Relaxed crystal structures

Ti5VGa2 (P-4m2), relaxed in PBEsol:
{"group": "P-4m2", "cell": {"a": 4.97, "c": 4.935}, "sites": [["Ti", "1a", 0, 0, 0], ["Ti", "4k", 0.2491, 0.5, 0.2563], ["V", "1d", 0, 0, 0.5], ["Ga", "2g", 0, 0.5, 0.7496]]}

Ti5VGa2 (Pm), relaxed in PBEsol:
{"group": "Pm", "cell": {"a": 4.956, "b": 4.977, "c": 9.884, "beta": 89.94}, "sites": [["V", "1a", 0.248, 0, 0.249], ["Ti", "1a", 0.7436, 0, 0.2496], ["Ti", "1a", 0.242, 0, 0.7517], ["Ti", "1a", 0.7437, 0, 0.7519], ["V", "1b", 0.0001, 0.5, 0.1276], ["Ti", "1b", 0.0015, 0.5, 0.3664], ["Ti", "1b", -0.0076, 0.5, 0.627], ["Ti", "1b", -0.008, 0.5, 0.8873], ["Ti", "2c", 0.4875, 0.2485, 0.0077], ["Ti", "2c", 0.4903, 0.2497, 0.5004], ["Ga", "1a", -0.0072, 0, 0.0072], ["Ga", "1a", -0.006, 0, 0.4977], ["Ga", "1b", 0.4944, 0.5, 0.2504], ["Ga", "1b", 0.4917, 0.5, 0.7544]]}

Ti9V3Ga4 (R32), relaxed in PBEsol:
{"group": "R32", "cell": {"a": 6.981, "c": 17.102}, "sites": [["V", "9d", 0.2423, 0, 0], ["Ti", "9e", 0.2501, 0, 0.5], ["Ti", "18f", 0.7399, 0.9871, 0.7459], ["Ga", "6c", 0, 0, 0.1254], ["Ga", "6c", 0, 0, 0.3762]]}

Ti5VGa2 (Fmmm), relaxed in PBEsol:
{"group": "Fmmm", "cell": {"a": 9.95, "b": 9.979, "c": 9.83}, "sites": [["V", "8i", 0, 0, 0.1115], ["Ti", "8i", 0, 0, 0.3641], ["Ti", "16l", 0.1252, 0.25, 0.25], ["Ti", "16o", 0.2455, 0.1249, 0], ["Ga", "8h", 0, 0.2536, 0], ["Ga", "8d", 0.25, 0, 0.25]]}
